Relaxed point defects in C2N2Se (Cmce)

Each is one defect in a periodic cell, named by the atoms that it adds and removes. Nearby atoms may have rearranged, and its site needn't be the most stable one. Unless it was free, the lattice is the bulk crystal's, which may come from another functional.

B in place of one C atom (BC31N32Se16, charge -1), relaxed in r2SCAN+rVV10:
80
Lattice="8.9219 -7.1535 0 8.9219 7.1535 0 0 0 12.639" pbc="T T T"
N 11.273 -3.065 1.546
C 2.939 -2.301 1.548
C 14.772 -2.283 1.548
N 2.459 0.261 1.539
N 15.721 0.398 1.537
N 6.73 0.498 1.537
N 11.154 0.482 1.526
C 10.29 1.258 1.549
N 11.09 3.981 1.524
N 6.698 4.077 1.521
C 7.688 -6.004 1.563
Se 9.031 -4.74 1.614
N 6.453 -3.222 1.554
C 5.568 -2.461 1.582
C 12.134 -2.285 1.564
Se 13.459 -0.972 1.585
Se 4.14 -0.913 1.596
B 1.52 1.089 1.563
C 7.626 1.24 1.559
Se 8.96 2.552 1.575
C 10.25 -2.346 4.749
Se 8.918 -1.054 4.691
C 12.061 1.248 4.743
C 14.71 1.249 4.739
Se 4.458 2.517 4.692
Se 13.387 2.551 4.67
C 7.602 4.822 4.733
Se 8.929 6.126 4.692
N 6.728 -3.123 4.823
N 11.125 -3.108 4.801
C 7.593 -2.351 4.757
N 6.662 0.461 4.812
N 11.194 0.475 4.788
N 15.569 0.469 4.792
C 3.125 1.23 4.786
C 5.785 1.221 4.757
N 6.736 4.049 4.772
N 11.114 4.05 4.804
C 10.254 4.828 4.752
N 2.25 0.471 4.863
N 6.73 -4.046 7.845
N 2.268 -0.473 7.838
N 15.579 -0.471 7.838
N 6.728 3.107 7.845
N 11.116 3.105 7.841
Se 8.924 -6.118 7.891
C 7.598 -4.817 7.868
C 10.253 -4.819 7.876
N 11.119 -4.046 7.855
Se 4.463 -2.544 7.89
Se 13.382 -2.543 7.894
C 3.136 -1.244 7.863
C 5.79 -1.243 7.873
C 12.055 -1.244 7.873
C 14.711 -1.243 7.863
N 6.657 -0.47 7.852
N 11.189 -0.47 7.852
Se 8.92 1.033 7.893
C 7.594 2.333 7.869
C 10.248 2.333 7.865
N 2.18 -0.44 11.01
C 10.236 5.941 11.035
N 6.662 -4.016 11.053
N 11.19 -4.009 11.114
C 7.584 -1.215 11.128
C 10.235 -1.212 11.136
N 6.726 -0.432 11.103
N 11.105 -0.441 11.12
N 15.628 -0.45 11.075
Se 4.446 1.055 11.144
Se 13.377 1.078 11.086
C 3.125 2.361 11.13
C 5.774 2.356 11.13
C 12.047 2.375 11.084
C 14.711 2.371 11.07
N 6.641 3.131 11.118
N 11.172 3.137 11.075
Se 8.91 4.641 11.081
C 7.576 5.935 11.074
Se 8.908 -2.518 11.155

B in place of one C atom (BC31N32Se16, charge +1), loosely relaxed in r2SCAN+rVV10:
80
Lattice="8.9219 -7.1535 0 8.9219 7.1535 0 0 0 12.639" pbc="T T T"
N 6.362 -2.749 1.19
C 5.487 -1.972 1.158
C 7.646 -5.803 1.504
B 10.374 -5.796 1.474
N 11.27 -3.128 1.517
C 14.759 -2.171 1.547
N 15.665 0.618 1.478
N 6.466 0.784 1.496
N 11.134 4.111 1.541
N 6.738 4.25 1.496
Se 8.975 -4.509 1.574
C 12.095 -2.311 1.567
C 2.878 -2.091 1.561
Se 13.362 -0.946 1.603
N 10.99 0.419 1.566
N 2.349 0.451 1.607
C 10.135 1.207 1.599
C 7.444 1.409 1.563
Se 8.874 2.578 1.624
Se 3.93 -0.551 1.678
N 6.761 -3.089 4.64
C 7.61 -2.295 4.669
Se 8.911 -0.969 4.733
N 15.554 0.499 4.734
C 14.699 1.286 4.719
Se 13.391 2.604 4.701
Se 8.898 6.179 4.75
N 11.13 -3.019 4.806
C 10.257 -2.251 4.771
N 6.62 0.505 4.804
N 2.228 0.589 4.79
N 11.168 0.562 4.842
C 3.109 1.348 4.797
C 5.765 1.292 4.793
C 12.044 1.325 4.796
Se 4.465 2.621 4.788
N 6.735 4.079 4.807
N 11.138 4.154 4.791
C 7.592 4.863 4.778
C 10.254 4.909 4.78
C 7.595 -4.787 7.848
N 6.728 -4.014 7.813
N 15.575 -0.434 7.819
Se 8.916 -6.091 7.899
C 10.244 -4.792 7.939
Se 4.449 -2.534 7.888
Se 13.383 -2.51 7.929
C 3.123 -1.23 7.886
C 5.768 -1.223 7.899
C 12.055 -1.208 7.901
C 14.705 -1.204 7.861
N 2.262 -0.448 7.877
N 6.627 -0.44 7.907
N 11.181 -0.443 7.881
Se 8.91 1.054 7.918
C 10.24 2.348 7.878
C 7.587 2.359 7.916
N 6.723 3.137 7.915
N 11.108 3.121 7.852
N 11.115 -4.021 7.962
Se 8.921 4.412 11.043
N 6.748 -4.26 11.106
Se 9.009 -2.807 11.09
C 7.697 -1.504 11.106
C 10.336 -1.494 11.138
N 6.835 -0.724 11.113
N 15.649 -0.665 11.107
Se 4.554 0.659 11.133
Se 13.415 0.888 11.056
C 12.094 2.195 11.112
C 14.766 2.163 11.077
C 7.597 5.719 11.063
C 10.255 5.696 11.093
N 11.276 -4.416 11.247
N 2.229 -0.72 11.166
N 11.184 -0.7 11.161
C 3.209 1.951 11.198
C 5.851 1.992 11.165
N 6.667 2.819 11.164
N 11.217 2.957 11.157

B in place of one C atom (BC31N32Se16, atomic moments summing to 0.7 μB), loosely relaxed in r2SCAN+rVV10:
80
Lattice="8.9219 -7.1535 0 8.9219 7.1535 0 0 0 12.639" pbc="T T T"
N 6.385 -2.905 1.415
C 5.486 -2.162 1.47
N 15.6 0.562 1.51
N 6.475 0.692 1.498
N 11.111 4.032 1.538
N 6.694 4.193 1.507
C 7.576 -5.854 1.551
B 10.314 -5.93 1.593
Se 8.955 -4.609 1.649
N 11.231 -3.134 1.561
C 12.068 -2.329 1.587
C 2.892 -2.196 1.57
C 14.722 -2.221 1.554
Se 13.344 -0.975 1.619
N 2.293 0.32 1.632
N 10.998 0.42 1.559
C 10.14 1.203 1.585
C 7.437 1.342 1.551
Se 8.853 2.542 1.612
Se 3.99 -0.705 1.652
N 6.748 -3.096 4.709
C 7.6 -2.306 4.708
Se 8.91 -0.988 4.733
C 14.697 1.279 4.733
Se 13.388 2.6 4.697
Se 8.903 6.182 4.744
N 11.128 -3.031 4.823
C 10.255 -2.266 4.777
N 6.628 0.502 4.789
N 11.17 0.547 4.822
N 15.554 0.495 4.767
N 2.23 0.569 4.838
C 3.11 1.327 4.805
C 5.767 1.283 4.772
C 12.046 1.31 4.771
Se 4.462 2.606 4.753
N 6.734 4.077 4.786
N 11.126 4.133 4.797
C 7.593 4.859 4.76
C 10.247 4.893 4.773
C 7.593 -4.756 7.847
N 6.727 -3.984 7.805
N 6.643 -0.41 7.84
N 15.576 -0.407 7.826
N 11.112 3.163 7.849
Se 8.918 -6.059 7.909
C 10.25 -4.756 7.916
N 11.118 -3.982 7.923
Se 4.457 -2.497 7.882
Se 13.381 -2.484 7.94
C 3.132 -1.191 7.879
C 5.78 -1.187 7.858
C 12.055 -1.179 7.902
C 14.708 -1.178 7.871
N 2.267 -0.415 7.874
N 11.184 -0.411 7.873
Se 8.915 1.086 7.907
C 7.592 2.394 7.881
C 10.244 2.39 7.873
N 6.727 3.17 7.868
Se 4.563 0.785 11.035
Se 13.431 0.897 11.041
Se 8.953 4.442 11.034
N 6.744 -4.224 11.065
Se 9.007 -2.745 11.079
C 10.341 -1.454 11.124
C 7.686 -1.443 11.079
N 2.262 -0.676 11.113
N 6.834 -0.654 11.068
N 11.203 -0.675 11.148
N 15.693 -0.625 11.095
C 3.222 2.075 11.123
C 5.867 2.11 11.102
C 12.102 2.19 11.092
C 14.775 2.183 11.054
N 6.707 2.912 11.13
N 11.22 2.946 11.126
C 10.297 5.727 11.076
C 7.638 5.756 11.068
N 11.277 -4.306 11.174

One interstitial H atom (C32HN32Se16, charge +1), loosely relaxed in r2SCAN+rVV10:
81
Lattice="8.9219 -7.1535 0 8.9219 7.1535 0 0 0 12.639" pbc="T T T"
N 6.553 3.979 1.44
N 11.12 4.104 1.438
C 7.576 -5.967 1.503
Se 8.869 -4.637 1.542
C 14.635 -2.371 1.467
C 3.093 -2.31 1.48
Se 13.361 -1.017 1.525
N 15.635 0.409 1.488
Se 8.884 2.551 1.523
C 10.234 -5.907 1.592
N 6.615 -3.172 1.553
C 5.756 -2.389 1.551
Se 4.464 -1.058 1.57
C 7.609 1.198 1.605
C 10.256 1.302 1.613
C 11.991 -2.273 1.667
N 6.78 0.385 1.654
N 2.204 0.504 1.651
N 11.135 0.544 1.668
N 11.109 -3.023 1.797
Se 4.556 3.282 4.598
N 7.084 4.112 4.637
C 11.723 -4.755 4.733
C 5.438 1.683 4.711
N 11.307 3.982 4.729
C 7.933 4.905 4.671
C 10.544 4.858 4.716
Se 9.248 6.196 4.724
N 10.732 -3.764 4.77
N 6.519 -3.223 4.824
C 10.042 -2.83 4.778
C 7.462 -2.544 4.82
Se 8.928 -1.382 4.827
N 11.397 -0.287 4.798
N 15.849 0.426 4.821
H 3.316 0.58 4.762
C 12.168 0.585 4.795
N 5.987 0.658 4.777
C 14.826 0.976 4.812
N 2.475 1.182 4.807
Se 13.318 2.054 4.786
N 6.728 -0.607 7.698
N 2.368 -0.423 7.679
N 11.039 -3.991 7.84
C 5.837 -1.348 7.782
C 3.193 -1.238 7.76
C 7.531 2.296 7.782
C 10.187 2.377 7.832
N 6.652 3.055 7.751
N 11.047 3.158 7.807
C 7.575 -4.907 7.929
C 10.218 -4.811 7.915
N 6.7 -4.145 7.865
Se 4.459 -2.598 7.866
N 15.636 -0.524 7.942
Se 8.897 1.036 7.876
Se 8.94 -6.164 7.968
C 14.745 -1.266 8.031
N 11.209 -0.415 7.991
Se 13.375 -2.51 8.107
C 12.079 -1.18 8.084
C 7.581 -1.194 11.05
N 6.711 -0.424 11.035
Se 4.457 1.086 11.039
C 5.796 2.377 11.022
C 12.063 2.395 11.035
N 6.667 3.146 11.005
N 11.199 3.172 11.018
Se 8.924 4.658 11.013
N 6.668 -4.007 11.093
Se 8.914 -2.489 11.087
N 2.176 -0.396 11.083
N 15.638 -0.438 11.148
Se 13.382 1.085 11.08
C 3.144 2.4 11.144
C 14.717 2.379 11.078
C 7.589 5.95 11.096
C 10.238 5.975 11.06
N 11.207 -3.975 11.22
C 10.235 -1.18 11.153
N 11.106 -0.411 11.198

One interstitial H atom (C32HN32Se16, charge -1), loosely relaxed in r2SCAN+rVV10:
81
Lattice="8.9219 -7.1535 0 8.9219 7.1535 0 0 0 12.639" pbc="T T T"
C 8.102 6.413 1.417
N 6.315 -3.411 1.543
C 14.196 -2.902 1.53
N 7.274 0.079 1.51
C 7.903 1.056 1.508
N 11.501 1.291 1.544
C 10.455 1.799 1.539
Se 8.822 2.667 1.524
N 5.733 3.185 1.479
C 10.552 -5.651 1.622
Se 8.86 -4.957 1.592
H 9.454 -3.575 1.636
C 5.6 -2.493 1.55
N 10.593 -2.031 1.566
C 2.999 -1.94 1.586
C 11.739 -1.836 1.583
Se 13.567 -1.179 1.624
Se 4.564 -0.937 1.577
N 15.875 -0.886 1.625
N 2.679 0.998 1.625
N 10.932 4.604 1.578
C 14.818 1.263 4.642
N 6.694 4.105 4.602
C 7.594 4.839 4.628
C 7.578 -2.309 4.718
Se 8.987 -1.102 4.672
N 6.799 0.546 4.707
N 15.727 0.54 4.656
C 12.165 1.098 4.71
C 5.89 1.267 4.688
Se 4.488 2.485 4.695
Se 13.413 2.471 4.673
Se 8.992 6.051 4.699
N 11.055 -3.295 4.802
N 6.658 -3.017 4.764
C 10.223 -2.486 4.752
N 11.337 0.284 4.755
C 3.258 1.099 4.839
C 10.231 4.681 4.801
N 2.436 0.283 4.931
N 11.055 3.861 4.851
N 6.63 -0.557 7.738
N 15.561 -0.558 7.695
N 6.719 3.023 7.722
C 7.589 -4.909 7.821
N 6.723 -4.138 7.764
C 5.768 -1.333 7.806
C 14.694 -1.326 7.777
C 7.582 2.25 7.798
Se 8.912 -6.209 7.89
Se 4.448 -2.637 7.894
Se 13.369 -2.624 7.897
C 12.038 -1.333 7.94
Se 8.905 0.952 7.89
C 10.243 2.238 7.947
C 10.243 -4.917 7.971
N 11.111 -4.145 8.001
C 3.119 -1.342 7.963
N 2.253 -0.569 7.999
N 11.168 -0.563 7.958
N 11.119 3 7.973
C 16.454 -0.919 10.944
N 6.638 -0.198 10.927
N 15.575 -0.163 10.875
N 6.631 3.403 10.903
C 5.735 -4.551 11.008
N 6.585 -3.763 10.95
C 7.493 -0.979 11.014
C 5.76 2.638 10.984
Se 8.881 4.964 10.994
Se 8.846 -2.242 11.15
Se 13.31 1.323 11.084
Se 4.404 1.367 11.088
C 12.048 -4.442 11.234
C 1.245 -0.854 11.159
C 10.126 -0.893 11.188
N 2.105 -0.076 11.222
N 10.955 -0.078 11.193
C 12.032 2.674 11.155
N 11.195 3.479 11.182
N 11.209 -3.642 11.302

One interstitial H atom (C32HN32Se16, atomic moments summing to 0.6 μB), loosely relaxed in r2SCAN+rVV10:
81
Lattice="8.9219 -7.1535 0 8.9219 7.1535 0 0 0 12.639" pbc="T T T"
C 7.549 -5.887 1.523
Se 8.87 -4.583 1.549
N 6.618 -3.084 1.525
C 3.108 -2.287 1.519
C 14.661 -2.306 1.532
N 15.604 0.493 1.507
N 6.6 4.07 1.479
N 11.155 4.102 1.484
C 10.208 -5.874 1.569
C 5.76 -2.301 1.556
C 12.006 -2.277 1.634
Se 4.443 -0.995 1.589
Se 13.349 -0.989 1.598
N 2.167 0.521 1.577
N 6.724 0.484 1.587
N 11.098 0.534 1.603
C 7.578 1.271 1.601
C 10.227 1.303 1.604
Se 8.888 2.59 1.584
N 11.126 -3.037 1.657
Se 4.305 2.984 4.578
N 10.442 -4.195 4.74
C 5.301 1.447 4.688
C 2.572 2.049 4.738
Se 13.454 2.387 4.743
N 7.023 4.048 4.687
C 7.858 4.859 4.703
Se 9.121 6.24 4.735
N 6.751 -3.313 4.762
C 10.533 -2.958 4.751
C 7.721 -2.673 4.756
Se 9.223 -1.596 4.763
N 11.399 0.16 4.812
H 3.254 0.284 4.807
N 5.894 0.444 4.752
N 15.734 0.415 4.794
N 2.38 0.804 4.822
C 12.192 1.01 4.787
C 14.826 1.14 4.775
N 11.352 4.196 4.782
C 10.493 4.979 4.754
C 5.811 -1.289 7.83
C 3.159 -1.247 7.821
N 2.31 -0.454 7.798
N 6.684 -0.523 7.806
Se 8.917 0.996 7.823
C 7.581 2.29 7.801
C 10.237 2.31 7.8
N 6.725 3.075 7.81
N 11.1 3.088 7.781
Se 8.949 -6.117 7.941
C 7.6 -4.841 7.917
N 6.722 -4.081 7.877
N 11.115 -4.013 7.934
Se 4.464 -2.57 7.86
C 14.751 -1.248 7.93
N 11.213 -0.467 7.939
N 15.62 -0.479 7.885
C 10.256 -4.797 7.951
Se 13.411 -2.534 7.991
C 12.091 -1.227 7.981
Se 8.919 4.662 11.033
N 6.66 -3.993 11.114
Se 8.914 -2.47 11.082
C 7.583 -1.174 11.079
C 10.24 -1.169 11.128
N 2.18 -0.405 11.113
N 6.712 -0.405 11.084
N 15.644 -0.425 11.14
Se 4.451 1.098 11.06
Se 13.383 1.09 11.083
C 3.129 2.404 11.135
C 5.784 2.395 11.058
C 12.058 2.393 11.061
C 14.714 2.388 11.095
N 6.655 3.164 11.054
N 11.194 3.169 11.053
C 7.588 5.955 11.1
C 10.241 5.969 11.08
N 11.187 -3.975 11.186
N 11.112 -0.401 11.162

As in place of one Se atom (AsC32N32Se15, charge -1), loosely relaxed in r2SCAN+rVV10:
80
Lattice="8.9219 -7.1535 0 8.9219 7.1535 0 0 0 12.639" pbc="T T T"
N 6.65 -3.114 1.511
N 11.191 -3.111 1.517
C 5.782 -2.342 1.537
C 12.06 -2.34 1.541
C 14.713 -2.341 1.55
N 6.732 0.465 1.528
N 11.111 0.466 1.523
N 15.65 0.463 1.546
C 7.6 1.238 1.548
C 10.245 1.239 1.546
N 6.656 4.038 1.525
N 11.19 4.037 1.528
C 7.598 -5.92 1.566
C 10.249 -5.921 1.57
Se 8.925 -4.621 1.577
C 3.135 -2.343 1.551
Se 4.459 -1.039 1.573
Se 13.389 -1.041 1.573
N 2.197 0.462 1.55
Se 8.924 2.547 1.568
N 6.709 -3.121 4.714
N 11.137 -3.123 4.72
C 7.589 -2.362 4.727
C 10.259 -2.364 4.731
Se 8.925 -1.072 4.771
N 2.287 0.43 4.821
N 15.565 0.432 4.807
N 6.663 0.454 4.789
N 11.186 0.452 4.788
C 3.148 1.209 4.806
C 5.794 1.225 4.789
C 12.056 1.223 4.785
C 14.703 1.21 4.797
Se 4.463 2.525 4.785
Se 13.388 2.522 4.778
N 6.739 4.031 4.788
N 11.109 4.029 4.784
C 7.605 4.806 4.821
C 10.244 4.805 4.82
Se 8.927 6.115 4.903
N 6.698 -3.955 7.806
N 11.143 -3.935 7.83
N 6.752 -0.495 7.839
N 11.118 -0.48 7.838
N 6.702 3.08 7.848
N 11.148 3.083 7.847
C 7.602 -4.696 7.854
C 10.244 -4.685 7.869
Se 4.601 -2.606 7.897
Se 13.255 -2.607 7.906
C 5.936 -1.322 7.863
C 11.932 -1.309 7.863
C 3.31 -1.226 7.909
C 14.55 -1.23 7.894
N 2.485 -0.406 7.905
N 15.382 -0.417 7.876
Se 8.924 1.034 7.894
C 7.588 2.328 7.87
C 10.263 2.329 7.87
As 8.927 -6.057 7.952
Se 8.92 -2.575 10.966
Se 4.464 1.04 11
Se 13.377 1.043 10.996
Se 8.918 4.659 11.002
N 6.643 -4.034 11.113
N 11.2 -4.036 11.127
C 7.601 -1.268 11.059
C 10.243 -1.268 11.057
N 2.216 -0.454 11.139
N 6.742 -0.487 11.111
N 11.103 -0.487 11.105
N 15.624 -0.454 11.133
C 3.14 2.34 11.074
C 5.791 2.344 11.066
C 12.052 2.345 11.07
C 14.703 2.343 11.066
N 6.66 3.115 11.104
N 11.182 3.115 11.114
C 7.587 5.951 11.067
C 10.253 5.952 11.072

As in place of one Se atom (AsC32N32Se15, charge +1), loosely relaxed in r2SCAN+rVV10:
80
Lattice="8.9219 -7.1535 0 8.9219 7.1535 0 0 0 12.639" pbc="T T T"
Se 8.923 -4.624 1.532
N 6.649 -3.142 1.468
N 11.194 -3.142 1.468
C 5.789 -2.362 1.508
C 12.055 -2.363 1.506
N 6.716 0.439 1.495
N 11.123 0.439 1.489
C 7.59 1.204 1.543
C 10.251 1.204 1.538
C 7.6 -5.931 1.585
C 10.239 -5.936 1.584
C 3.137 -2.366 1.648
C 14.705 -2.366 1.648
Se 4.464 -1.062 1.575
Se 13.381 -1.062 1.572
N 2.164 0.421 1.616
N 15.672 0.43 1.621
Se 8.921 2.496 1.637
N 6.644 4.009 1.712
N 11.197 4.009 1.709
Se 4.531 2.776 4.605
Se 13.304 2.781 4.603
C 7.578 -2.18 4.725
C 10.259 -2.181 4.723
Se 8.92 -0.9 4.675
C 5.822 1.448 4.701
C 12.016 1.447 4.691
C 3.155 1.558 4.746
N 6.671 -2.907 4.767
N 11.164 -2.909 4.764
N 6.679 0.667 4.774
N 11.161 0.663 4.761
C 14.68 1.564 4.753
N 2.236 0.859 4.876
N 15.598 0.867 4.888
N 6.854 4.54 4.94
N 10.968 4.528 4.937
C 7.609 5.41 5.092
C 10.217 5.402 5.089
Se 8.919 6.761 5.094
C 7.62 -5.392 7.612
C 10.248 -5.399 7.61
N 11.007 -4.527 7.748
N 2.338 -0.876 7.736
N 15.517 -0.862 7.744
As 8.928 -6.808 7.762
N 6.864 -4.519 7.754
N 6.73 -0.731 7.848
N 11.13 -0.729 7.839
C 3.241 -1.593 7.874
C 14.618 -1.584 7.883
C 5.89 -1.53 7.923
C 11.971 -1.527 7.918
Se 8.93 0.867 7.943
C 10.277 2.145 7.909
C 7.591 2.152 7.908
N 6.679 2.873 7.859
N 11.192 2.862 7.862
Se 4.584 -2.846 8.024
Se 13.274 -2.842 8.028
N 6.655 -3.981 10.956
N 11.199 -3.978 10.953
Se 8.926 -2.466 10.997
N 2.159 -0.395 10.966
N 15.7 -0.395 10.97
Se 4.463 1.09 11.041
Se 13.386 1.09 11.04
C 3.139 2.396 10.995
C 14.713 2.395 10.997
C 7.614 5.951 11.016
C 10.242 5.953 11.015
C 7.593 -1.175 11.081
C 10.258 -1.173 11.075
N 6.72 -0.411 11.129
N 11.132 -0.409 11.119
C 5.792 2.387 11.134
C 12.062 2.39 11.132
Se 8.928 4.635 11.095
N 6.653 3.166 11.181
N 11.204 3.171 11.181

As in place of one Se atom (AsC32N32Se15, atomic moments summing to 0.5 μB), loosely relaxed in r2SCAN+rVV10:
80
Lattice="8.9219 -7.1535 0 8.9219 7.1535 0 0 0 12.639" pbc="T T T"
N 6.652 -3.11 1.512
N 11.186 -3.109 1.518
C 5.785 -2.338 1.541
C 12.055 -2.337 1.544
N 6.727 0.466 1.529
N 11.113 0.467 1.526
N 15.649 0.467 1.547
C 10.245 1.239 1.549
N 6.653 4.042 1.536
N 11.189 4.043 1.541
C 7.595 -5.914 1.563
C 10.249 -5.915 1.567
Se 8.924 -4.611 1.58
C 3.136 -2.339 1.56
C 14.707 -2.34 1.556
Se 4.463 -1.031 1.583
Se 13.383 -1.033 1.58
N 2.194 0.466 1.551
C 7.596 1.238 1.55
Se 8.922 2.547 1.58
Se 13.383 2.531 4.748
N 6.725 -3.122 4.765
N 11.126 -3.123 4.772
C 7.595 -2.352 4.754
C 10.256 -2.352 4.758
Se 8.928 -1.056 4.752
N 2.26 0.478 4.818
N 6.662 0.459 4.788
N 11.187 0.46 4.788
N 15.59 0.479 4.812
C 3.135 1.242 4.781
C 5.794 1.231 4.769
C 12.056 1.232 4.766
C 14.715 1.243 4.776
Se 4.47 2.53 4.751
N 6.742 4.06 4.804
N 11.107 4.061 4.805
C 7.603 4.84 4.809
C 10.247 4.841 4.811
Se 8.925 6.14 4.779
C 7.602 -4.834 7.832
C 10.251 -4.827 7.839
N 6.736 -4.056 7.799
N 11.112 -4.044 7.81
N 6.7 -0.486 7.844
N 11.166 -0.476 7.843
N 6.71 3.109 7.842
N 11.141 3.117 7.846
Se 4.508 -2.576 7.89
Se 13.346 -2.577 7.897
C 5.85 -1.278 7.867
C 12.012 -1.271 7.867
C 3.213 -1.241 7.893
C 14.649 -1.246 7.883
N 2.376 -0.435 7.884
N 15.494 -0.448 7.864
Se 8.927 1.061 7.898
C 7.587 2.347 7.864
C 10.266 2.353 7.867
As 8.928 -6.204 7.962
Se 8.919 -2.551 11.045
Se 4.466 1.034 11.042
Se 13.374 1.04 11.034
Se 8.92 4.621 11.048
N 6.655 -4.042 11.081
N 11.19 -4.044 11.091
C 7.602 -1.236 11.082
C 10.242 -1.237 11.082
N 2.196 -0.463 11.118
N 6.736 -0.462 11.11
N 11.108 -0.463 11.107
N 15.647 -0.463 11.113
C 3.139 2.341 11.069
C 5.79 2.339 11.075
C 12.05 2.34 11.08
C 14.705 2.343 11.063
N 6.657 3.113 11.097
N 11.184 3.114 11.107
C 7.591 5.917 11.083
C 10.251 5.917 11.087

Bi in place of one Se atom (BiC32N32Se15, charge -1), relaxed in r2SCAN+rVV10:
80
Lattice="8.9219 -7.1535 0 8.9219 7.1535 0 0 0 12.639" pbc="T T T"
N 6.658 -3.088 1.482
N 11.187 -3.084 1.494
C 3.137 -2.318 1.519
C 5.788 -2.319 1.52
C 12.057 -2.315 1.526
C 14.708 -2.319 1.521
N 6.728 0.493 1.531
N 11.117 0.494 1.521
C 7.596 1.265 1.541
C 10.25 1.267 1.535
Se 8.923 2.566 1.545
N 6.653 4.063 1.473
N 11.191 4.066 1.469
C 7.599 -5.893 1.616
C 10.252 -5.894 1.617
Se 8.927 -4.593 1.588
Se 4.464 -1.019 1.589
Se 13.386 -1.018 1.586
N 2.2 0.49 1.615
N 15.65 0.491 1.612
N 6.726 -3.183 4.673
N 11.129 -3.188 4.683
C 7.599 -2.417 4.711
C 10.259 -2.421 4.718
N 6.725 3.948 4.674
N 11.132 3.94 4.656
C 7.606 4.707 4.702
C 10.252 4.7 4.689
Se 8.932 -1.122 4.771
N 6.667 0.401 4.779
N 11.198 0.392 4.783
C 3.147 1.129 4.825
C 14.716 1.13 4.825
C 5.795 1.168 4.778
C 12.068 1.162 4.778
Se 4.451 2.454 4.767
Se 13.412 2.452 4.767
Se 8.934 6.009 4.819
N 2.294 0.341 4.865
N 15.572 0.345 4.866
N 6.613 -3.764 7.796
N 11.224 -3.754 7.823
C 7.597 2.438 7.831
C 10.251 2.445 7.828
N 6.727 3.208 7.807
N 11.116 3.22 7.803
C 7.42 -4.601 7.906
C 10.406 -4.583 7.916
Se 4.593 -2.491 7.882
Se 13.246 -2.499 7.891
C 5.89 -1.167 7.884
C 11.964 -1.162 7.885
N 6.703 -0.336 7.87
N 11.161 -0.323 7.866
Se 8.926 1.133 7.876
Bi 8.919 -6.314 8.044
C 3.283 -1.122 7.965
C 14.57 -1.137 7.962
N 2.448 -0.315 8.014
N 15.418 -0.344 8.013
Se 8.916 -2.661 10.947
C 10.234 -1.35 11.047
Se 4.503 0.989 11.04
Se 13.335 0.991 11.035
C 5.824 2.298 11.027
C 12.011 2.295 11.025
N 6.688 3.076 11.042
N 11.147 3.071 11.046
Se 8.915 4.658 10.996
N 6.619 -4.104 11.114
N 11.219 -4.109 11.134
C 7.603 -1.349 11.054
N 6.756 -0.556 11.122
N 11.083 -0.558 11.108
C 3.172 2.283 11.087
C 14.665 2.287 11.076
C 7.571 5.93 11.126
C 10.266 5.928 11.123
N 2.272 -0.537 11.238
N 15.565 -0.535 11.246

Bi in place of one Se atom (BiC32N32Se15, charge +1), loosely relaxed in r2SCAN+rVV10:
80
Lattice="8.9219 -7.1535 0 8.9219 7.1535 0 0 0 12.639" pbc="T T T"
N 11.198 -2.66 1.538
C 3.111 -1.893 1.522
N 2.122 0.896 1.496
Se 8.888 2.978 1.535
N 11.163 4.492 1.457
C 10.203 -5.457 1.552
Se 8.905 -4.129 1.619
C 12.054 -1.875 1.591
Se 4.423 -0.578 1.617
C 7.533 1.71 1.626
C 10.196 1.662 1.613
C 7.561 -5.413 1.655
N 6.651 -2.612 1.692
C 5.77 -1.855 1.676
C 14.716 -1.799 1.676
Se 13.349 -0.543 1.651
N 11.061 0.889 1.673
N 6.649 0.956 1.667
N 15.616 0.967 1.678
N 6.697 4.621 1.687
Se 9.173 5.397 4.507
N 11.422 3.399 4.598
C 10.512 4.121 4.554
N 11.308 -3.527 4.707
C 10.473 -2.72 4.724
Se 9.173 -1.397 4.749
Se 4.583 2.087 4.716
C 7.827 4.139 4.667
N 6.999 -3.486 4.838
C 7.848 -2.694 4.799
N 6.726 -0.039 4.83
C 5.842 0.715 4.798
C 3.158 0.904 4.819
Se 13.791 2.036 4.778
N 6.911 3.432 4.768
N 11.641 -0.08 4.865
N 2.191 0.263 4.931
C 12.54 0.658 4.854
C 15.252 0.915 5.005
N 16.261 0.357 5.172
Bi 0.498 0.355 7.234
C 10.924 -5.082 7.681
N 2.696 -0.959 7.699
C 3.607 -1.676 7.764
C 10.723 1.963 7.8
N 11.585 2.741 7.761
C 7.902 -5.158 7.927
N 11.712 -4.254 7.892
Se 4.971 -2.95 7.881
C 15.265 -1.712 7.909
C 6.252 -1.604 7.891
N 16.209 -1.037 7.851
N 7.109 -0.82 7.891
Se 9.408 0.651 7.856
C 8.08 1.947 7.931
Se 13.853 -2.945 7.956
C 12.61 -1.562 8.002
N 11.774 -0.754 8.021
N 7.218 2.724 8
N 7.107 -4.324 8.09
N 0.698 -0.061 9.579
C 9.12 6.257 10.227
N 10.579 3.724 10.906
Se 3.883 1.391 10.987
C 11.41 2.917 11.008
C 11.525 -4.407 11.072
N 10.647 -3.647 11.115
Se 8.328 -2.154 11.135
C 15.657 -1.032 11.118
C 6.961 -0.896 11.135
N 14.783 -0.268 11.138
N 6.076 -0.143 11.118
Se 12.655 1.54 11.126
Se 8.183 4.938 11.122
N 6.054 -3.678 11.234
C 9.596 -0.793 11.175
N 10.399 0.047 11.191
C 14.062 2.758 11.19
C 5.236 2.569 11.39
N 6.11 3.298 11.622
